Crystal record: BaLuPt2P2 (P-3m1)

This crystal was modelled from BaLaPt2P2 (P-3m1; itself a constructed crystal) by replacing La by Lu.

The geometry is from r2SCAN (our DFT code, 500 eV cutoff) under symmetry constraints. Values from PBEsol (our DFT code) follow a separate relaxation.

Computing times, on virtual CPUs of a shared Intel Xeon server
Method | k-points | One run
r2SCAN (our DFT code) | 10×10×4 | 2 min on 1 CPU
PBEsol (our DFT code) | 10×10×4 | 73 s on 1 CPU
r2SCAN+rVV10 (VASP) | 10×10×4 | not given
mBEEF (VASP) | 10×10×4 | not given
HSE06 (our DFT code) | 8×8×3 | 83 s on 4 CPUs
HSE03+SOC (our DFT code) | 8×8×3 | 5.3 min on 12 CPUs
One run is the wall time to compute the 6-atom cell from scratch, at fixed geometry with those k-points, plus any analysis of its bands, orbitals and charges, which differs between methods.

The formation energy's elemental references include orthorhombic P. The plasma energy is the unscreened one, from the bands' slopes on the Fermi surface, which was sampled on a fine grid of its own, and not on the k-mesh. It is not the plasmon's energy, which is shifted by transitions between bands. Among metals that have been measured, Drude fits to optical data mostly come within 10% of such values for simple and noble metals. They are up to about 40% lower for transition metals and their compounds, and lower still for strongly correlated ones. The mean over directions is a root mean square, and can be far from the value in any one direction: here the values in the basal plane and along c differ by a factor of up to 9.2. In so anisotropic a metal, the value for the direction that conducts least is rough, and can be off twofold or more. Spin-orbit coupling can matter with Pt: in tests on metals with 5d elements, it lowered the plasma energy by 5% typically and 17% at most. The product ρλ of resistivity and mean free path follows from the Fermi surface alone, which was sampled on a fine grid of its own, and not on the k-mesh. It assumes one mean free path λ for all electrons, and gives neither ρ nor λ by itself. The smaller it is, the less resistivity a thin film's or wire's surfaces add. As a guide to real films it is rough: among metals that have been measured, fits to resistivity against thickness match it for some, and are larger for most, at times tenfold. The mean over directions is a harmonic one, and can be far from the value in any one direction: here the values in the basal plane and along c differ more than tenfold. Spin-orbit coupling can matter with Pt: in tests on W and Pt, it raised ρλ by 10 to 25%.

data_BaLuPt2P2
_symmetry_space_group_name_H-M 'P-3m1'
_symmetry_Int_Tables_number 164
_cell_length_a 4.132
_cell_length_b 4.132
_cell_length_c 8.569
_cell_angle_alpha 90
_cell_angle_beta 90
_cell_angle_gamma 120
loop_
_atom_site_label
_atom_site_fract_x
_atom_site_fract_y
_atom_site_fract_z
P1 0.6667 0.3333 0.2777
Ba1 0 0 0
Lu1 0 0 0.5
Pt1 0.3333 0.6667 0.2903

At 0 K, PBEsol finds an imaginary vibration in a supercell of 192 atoms, which may only come from too few k-points.

Property | Method and value
Formation energy (eV/atom) | r2SCAN gives −1.330, PBEsol gives −1.210
Volume per atom (Å³) | r2SCAN gives 21.11, PBEsol gives 20.54
Drude plasma energy (mean over directions), in eV | r2SCAN gives 3.97, PBEsol gives 3.88
Resistivity times mean free path, ρλ (mean over directions), in 10⁻¹⁶ Ω m² | r2SCAN gives 26.7, PBEsol gives 26.2

It has no band gap in r2SCAN, and the states at the Fermi level are mainly P p and Pt d. It has none in HSE06 or HSE03+SOC either.